Relaxed point defects in Sr2F2Se (P-3m1)

Each is one defect in a periodic cell, named by the atoms that it adds and removes. Nearby atoms may have rearranged, and its site needn't be the most stable one. Unless it was free, the lattice is the bulk crystal's, which may come from another functional.

Sr in place of one Se atom (F20Se9Sr21, charge +1, atomic moments summing to 0.3 μB), loosely relaxed in r2SCAN:
50
Lattice="6.355 -3.669 7.0537 8.4733 0 -7.0537 4.2366 7.3381 7.0537" pbc="T T T"
F 10.205 0.867 -4.525
F 8.45 2.506 -2.699
F 10.698 -1.125 -2.347
Sr 6.327 1.249 -1.894
Sr 10.511 1.281 -1.877
Sr 12.89 -2.612 -1.65
Se 4.055 -0.072 0.033
Se 8.434 0.064 -0.05
Se 12.708 0.062 -0.033
Se 10.621 3.791 0.042
Sr 4.251 2.428 1.746
Sr 6.442 -1.184 1.804
Sr 10.583 -1.139 1.781
Sr 8.444 2.49 1.833
Sr 14.691 -1.124 1.91
Sr 12.721 2.439 1.866
Sr 10.38 6.171 1.925
F 12.823 5.655 2.521
F 8.494 -2.398 2.559
F 6.312 1.28 2.639
F 12.681 -2.418 2.681
F 14.762 1.16 2.663
F 10.528 1.253 2.665
F 8.361 4.911 2.703
F 4.102 2.378 4.214
F 10.595 -1.192 4.279
F 6.494 -1.056 4.275
F 16.978 2.234 4.324
F 8.407 2.456 4.335
F 12.523 2.522 4.306
F 10.511 6.117 4.358
F 6.252 6.182 4.357
Sr 8.5 -2.314 4.936
Sr 4.154 4.755 4.974
Sr 6.319 1.25 5.138
Sr 14.775 1.353 5.131
Sr 12.719 4.933 5.136
Sr 10.534 1.258 5.15
Sr 8.435 4.88 5.162
Se 8.39 -0.099 7.04
Se 12.681 0.024 6.988
Se 10.522 3.69 7.009
Se 14.775 3.705 7.075
Se 6.272 3.838 7.062
Sr 5.301 6.802 7.619
Sr 8.444 2.35 8.913
Sr 12.629 2.466 8.868
F 10.575 1.148 9.628
Sr 6.943 5.549 9.639
F 9.035 4.63 9.976

Sr in place of one Se atom (F20Se9Sr21, charge -1, atomic moments summing to 0.3 μB), loosely relaxed in r2SCAN:
50
Lattice="6.355 -3.669 7.0537 8.4733 0 -7.0537 4.2366 7.3381 7.0537" pbc="T T T"
F 8.307 2.445 -2.635
F 10.6 -1.476 -2.287
Sr 10.579 1.226 -2.003
Sr 6.341 1.198 -1.92
Sr 12.906 -2.546 -1.765
Se 4.166 0.009 -0.169
Se 8.431 0.017 -0.043
Se 12.759 0.004 -0.021
Se 10.536 3.671 0.038
Sr 10.621 -1.191 1.7
Sr 6.243 -1.166 1.808
Sr 8.41 2.451 1.833
Sr 4.114 2.338 1.902
Sr 12.612 2.407 1.863
Sr 10.659 6.144 1.923
Sr 14.81 -1.169 2.002
F 8.477 -2.386 2.429
Sr 15.045 5.634 2.513
F 6.36 1.265 2.622
F 12.601 -2.43 2.673
F 10.521 1.245 2.665
F 14.664 1.295 2.672
F 8.429 4.847 2.691
F 12.704 4.709 2.821
F 2.141 3.436 3.348
F 6.513 -1.096 4.221
F 10.656 -1.118 4.191
F 8.442 2.423 4.334
F 16.743 2.446 4.333
F 4.356 2.366 4.367
F 12.636 2.385 4.383
F 10.562 6.036 4.368
F 6.497 6.242 4.357
Sr 8.602 -2.251 4.757
Sr 3.812 4.641 4.892
Sr 6.326 1.2 5.109
Sr 8.465 4.852 5.129
Sr 10.561 1.221 5.159
Sr 14.764 1.162 5.164
Sr 12.634 4.824 5.299
Se 8.398 -0.167 6.93
Se 12.613 -0.038 7.035
Se 6.238 3.808 7.036
Sr 5.523 6.784 7.004
Se 10.475 3.619 7.069
Se 14.856 3.579 7.084
Sr 8.435 2.183 8.936
Sr 12.705 2.426 8.894
F 10.679 1.229 9.625
F 8.713 4.662 9.854
